Relaxed structures: I41/amd MoB(001) on I4/mmm SnF4(001)

9 cells of MoB(001) on 5 of SnF4(001), with [100] along [120]; the film is strained by −2.7% and −2.7% in the plane and +2.6% along its normal. The learned potential PET-MAD placed the film on the substrate, for up to three pairs of terminations. DFT then relaxed up to 6 Å on each side of the interface, with the rest of the substrate held and the rest of the film rigid, and the same atoms of each slab alone.

The interface (54 B, 100 F, 54 Mo and 25 Sn atoms), relaxed in r2SCAN+rVV10:
233
Lattice="4.0647 8.1294 0 -8.1294 4.0647 0 0 0 46.08" pbc="T T F"
F -4.076 4.065 6.732
F -0.011 4.065 6.732
F -4.076 8.13 6.732
F -0.011 8.13 6.732
F 4.053 8.13 6.732
F -0.002 2.03 8.595
F -6.101 4.061 8.595
Sn -4.068 4.061 8.61
F -2.037 4.061 8.595
Sn -0.004 4.061 8.61
F 2.028 4.061 8.595
F -4.066 6.095 8.595
F -0.002 6.095 8.595
Sn -4.068 8.126 8.61
F -2.037 8.126 8.595
Sn -0.004 8.126 8.61
F 2.028 8.126 8.595
Sn 4.061 8.126 8.61
F -4.066 10.159 8.595
F -0.002 10.159 8.595
F -0.004 0.003 10.5
F -4.069 4.067 10.5
F -0.004 4.067 10.5
F -4.069 8.132 10.5
F -0.004 8.132 10.5
F -2.034 2.034 10.633
F -6.099 6.099 10.633
F -2.034 6.099 10.633
F 2.03 6.099 10.633
F -2.034 10.163 10.633
F -4.065 2.032 12.524
Sn -2.032 2.032 12.524
F 0 2.032 12.524
F -6.097 4.065 12.524
F -2.032 4.065 12.524
F 2.032 4.065 12.524
Sn -6.097 6.097 12.524
F -4.065 6.097 12.524
Sn -2.032 6.097 12.524
F 0 6.097 12.524
Sn 2.032 6.097 12.524
F -2.032 8.129 12.524
F 2.032 8.129 12.524
F -4.065 10.162 12.524
Sn -2.032 10.162 12.524
F 0 0 14.427
F -2.032 2.032 14.424
F -4.065 4.065 14.427
F 0 4.065 14.427
F -6.097 6.097 14.424
F -2.032 6.097 14.424
F 2.032 6.097 14.424
F -4.065 8.129 14.427
F 0 8.129 14.427
F -2.032 10.162 14.424
Sn 0 0 16.327
F -4.065 2.032 16.327
F 0 2.032 16.327
F -6.097 4.065 16.327
Sn -4.065 4.065 16.327
F -2.032 4.065 16.327
Sn 0 4.065 16.327
F 2.032 4.065 16.327
F -4.065 6.097 16.327
F 0 6.097 16.327
Sn -4.065 8.129 16.327
F -2.032 8.129 16.327
Sn 0 8.129 16.327
F 2.032 8.129 16.327
F -4.065 10.162 16.327
F 0 0 18.227
F -2.032 2.032 18.23
F -4.065 4.065 18.227
F 0 4.065 18.227
F -6.097 6.097 18.23
F -2.032 6.097 18.23
F 2.032 6.097 18.23
F -4.065 8.129 18.227
F 0 8.129 18.227
F -2.032 10.162 18.23
F -4.065 2.032 20.13
Sn -2.032 2.032 20.13
F 0 2.032 20.13
F -6.097 4.065 20.13
F -2.032 4.065 20.13
F 2.032 4.065 20.13
Sn -6.097 6.097 20.13
F -4.065 6.097 20.13
Sn -2.032 6.097 20.13
F 0 6.097 20.13
Sn 2.032 6.097 20.13
F -2.032 8.129 20.13
F 2.032 8.129 20.13
F -4.065 10.162 20.13
Sn -2.032 10.162 20.13
F -0.037 0.041 22.046
F -2.028 2.032 22.034
F -4.018 4.033 22.046
F -0.035 4.028 22.048
F -6.083 6.119 22.034
F -2.05 6.112 22.034
F 2.054 6.089 22.034
F -4.063 8.133 21.973
F 0.04 8.176 22.049
F -2.046 10.142 22.033
F -6.089 4.068 23.861
F 0.003 6.106 23.863
Sn -4.058 8.139 23.872
Sn -4.085 4.034 23.954
Sn -8.094 4.114 23.954
Sn -0.032 4.101 23.955
Sn 0.047 8.111 23.957
F 2.004 4.064 24.122
F -4.049 6.071 24.125
F -1.991 8.145 24.123
F -4.069 10.206 24.125
F -0.032 2.093 24.157
F -2.077 4.034 24.163
F 2.093 8.178 24.159
F 0.046 10.119 24.16
F -4.062 8.136 25.812
F -4.45 3.824 25.91
F -7.731 4.33 25.908
F -0.237 4.458 25.908
F 0.26 7.758 25.91
B 0.016 2.708 27.971
B -2.678 4.088 27.971
B 1.393 5.438 27.963
B -5.409 5.465 27.965
B -1.371 6.793 27.963
B -4.053 8.148 27.994
B 2.7 8.142 27.97
B 0.006 9.523 27.971
B -2.699 10.83 27.965
Mo -4.719 3.428 28.214
Mo -7.453 4.737 28.215
Mo -0.644 4.747 28.234
Mo 0.666 7.483 28.232
Mo -2.021 2.05 28.396
Mo -3.373 6.119 28.402
Mo -6.082 7.468 28.404
Mo -2.025 8.828 28.404
Mo -4.734 10.177 28.403
Mo 0.011 2.726 30.244
Mo -2.699 4.081 30.243
Mo 1.358 5.443 30.249
Mo -1.335 6.788 30.249
Mo 2.722 8.15 30.243
Mo 0.011 9.504 30.244
Mo -5.419 5.419 30.25
Mo -4.053 8.148 30.273
Mo -2.688 10.876 30.25
B -2.021 2.051 30.952
B -4.724 3.402 30.96
B -7.448 4.764 30.961
B -0.668 4.756 30.953
B -3.378 6.11 30.951
B -6.089 7.467 30.952
B 0.691 7.475 30.953
B -2.017 8.829 30.952
B -4.729 10.186 30.951
B -1.343 3.405 31.992
B -4.055 4.758 31.996
B -6.765 6.113 31.996
B 0.011 6.115 31.998
B -2.694 7.468 31.998
B -5.412 8.827 31.998
B 1.366 8.825 31.993
B -1.342 10.182 31.996
B -4.052 11.537 31.996
Mo -0.669 1.374 32.739
Mo -3.373 2.728 32.739
Mo -6.086 4.083 32.744
Mo 0.69 4.084 32.738
Mo -2.023 5.438 32.736
Mo -4.732 6.791 32.739
Mo 2.045 6.792 32.736
Mo -0.668 8.146 32.738
Mo -3.374 9.504 32.739
Mo -1.343 3.406 34.545
Mo -4.053 4.761 34.545
Mo -6.763 6.115 34.545
Mo 0.012 6.115 34.545
Mo -2.698 7.47 34.545
Mo -5.408 8.825 34.545
Mo 1.366 8.825 34.545
Mo -1.343 10.18 34.545
Mo -4.053 11.535 34.545
B -0.667 1.373 35.278
B -3.377 2.728 35.278
B -6.086 4.083 35.278
B 0.688 4.083 35.278
B -2.022 5.438 35.278
B -4.731 6.793 35.278
B 2.043 6.793 35.278
B -0.667 8.147 35.278
B -3.377 9.502 35.278
B -2.022 2.05 36.331
B -4.732 3.405 36.331
B -7.442 4.76 36.331
B -0.667 4.76 36.331
B -3.377 6.115 36.331
B -6.087 7.47 36.331
B 0.688 7.47 36.331
B -2.022 8.825 36.331
B -4.732 10.18 36.331
Mo 0.011 2.729 37.015
Mo -2.699 4.083 37.015
Mo -5.409 5.438 37.015
Mo 1.366 5.438 37.015
Mo -1.344 6.793 37.015
Mo -4.054 8.148 37.015
Mo 2.721 8.148 37.015
Mo 0.011 9.503 37.015
Mo -2.699 10.858 37.015
Mo -2.023 2.053 38.954
Mo -4.733 3.407 38.954
Mo -7.443 4.762 38.954
Mo -0.668 4.762 38.954
Mo -3.378 6.117 38.954
Mo -6.088 7.472 38.954
Mo 0.687 7.472 38.954
Mo -2.023 8.827 38.954
Mo -4.733 10.182 38.954
B 0.01 2.731 39.289
B -2.7 4.085 39.289
B -5.41 5.44 39.289
B 1.365 5.44 39.289
B -1.345 6.795 39.289
B -4.055 8.15 39.289
B 2.72 8.15 39.289
B 0.01 9.505 39.289
B -2.7 10.86 39.289

The strained slab of I41/amd MoB(001) alone (54 B and 54 Mo atoms), relaxed in r2SCAN+rVV10:
108
Lattice="4.0647 8.1294 0 -8.1294 4.0647 0 0 0 25.6" pbc="T T F"
B 0.012 2.73 7.087
B -2.698 4.085 7.087
B -5.407 5.439 7.087
B 1.367 5.439 7.087
B -1.343 6.794 7.087
B -4.053 8.149 7.087
B 2.722 8.149 7.087
B 0.012 9.504 7.087
B -2.698 10.859 7.087
Mo -2.02 2.052 7.553
Mo -4.73 3.407 7.553
Mo -7.44 4.762 7.553
Mo -0.665 4.762 7.553
Mo -3.375 6.117 7.553
Mo -6.085 7.472 7.553
Mo 0.689 7.472 7.553
Mo -2.02 8.827 7.553
Mo -4.73 10.182 7.553
Mo 0.012 2.73 9.407
Mo -2.698 4.085 9.407
Mo -5.408 5.439 9.407
Mo 1.367 5.44 9.407
Mo -1.343 6.794 9.407
Mo -4.053 8.149 9.407
Mo 2.722 8.149 9.407
Mo 0.012 9.504 9.407
Mo -2.698 10.859 9.407
B -2.02 2.052 10.117
B -4.73 3.407 10.117
B -7.44 4.762 10.117
B -0.665 4.762 10.117
B -3.375 6.117 10.117
B -6.085 7.472 10.117
B 0.69 7.472 10.117
B -2.02 8.827 10.117
B -4.73 10.182 10.117
B -1.343 3.407 11.16
B -4.053 4.762 11.161
B -6.762 6.117 11.16
B 0.012 6.117 11.161
B -2.698 7.472 11.161
B -5.407 8.827 11.161
B 1.367 8.827 11.161
B -1.343 10.182 11.161
B -4.053 11.537 11.161
Mo -0.665 1.375 11.896
Mo -3.375 2.73 11.896
Mo -6.085 4.085 11.896
Mo 0.689 4.085 11.896
Mo -2.02 5.44 11.896
Mo -4.73 6.795 11.896
Mo 2.044 6.795 11.896
Mo -0.665 8.149 11.896
Mo -3.375 9.504 11.896
Mo -1.343 3.407 13.711
Mo -4.053 4.762 13.711
Mo -6.762 6.117 13.711
Mo 0.012 6.117 13.711
Mo -2.698 7.472 13.711
Mo -5.407 8.827 13.711
Mo 1.367 8.827 13.711
Mo -1.343 10.182 13.711
Mo -4.053 11.537 13.711
B -0.666 1.375 14.443
B -3.376 2.729 14.443
B -6.086 4.084 14.443
B 0.689 4.084 14.443
B -2.021 5.439 14.443
B -4.731 6.794 14.443
B 2.044 6.794 14.443
B -0.666 8.149 14.443
B -3.376 9.504 14.443
B -2.022 2.052 15.496
B -4.731 3.407 15.496
B -7.441 4.762 15.496
B -0.667 4.762 15.496
B -3.376 6.117 15.496
B -6.086 7.472 15.496
B 0.688 7.472 15.496
B -2.021 8.826 15.496
B -4.731 10.181 15.496
Mo 0.012 2.73 16.18
Mo -2.698 4.085 16.18
Mo -5.408 5.44 16.18
Mo 1.367 5.44 16.18
Mo -1.343 6.795 16.18
Mo -4.053 8.15 16.18
Mo 2.722 8.15 16.18
Mo 0.012 9.505 16.18
Mo -2.698 10.86 16.18
Mo -2.022 2.054 18.119
Mo -4.732 3.409 18.119
Mo -7.442 4.764 18.119
Mo -0.668 4.764 18.119
Mo -3.377 6.119 18.119
Mo -6.087 7.474 18.119
Mo 0.687 7.474 18.119
Mo -2.022 8.829 18.119
Mo -4.732 10.184 18.119
B 0.011 2.732 18.455
B -2.699 4.087 18.455
B -5.409 5.442 18.455
B 1.365 5.442 18.455
B -1.344 6.797 18.455
B -4.054 8.152 18.455
B 2.72 8.152 18.455
B 0.01 9.507 18.455
B -2.699 10.861 18.455
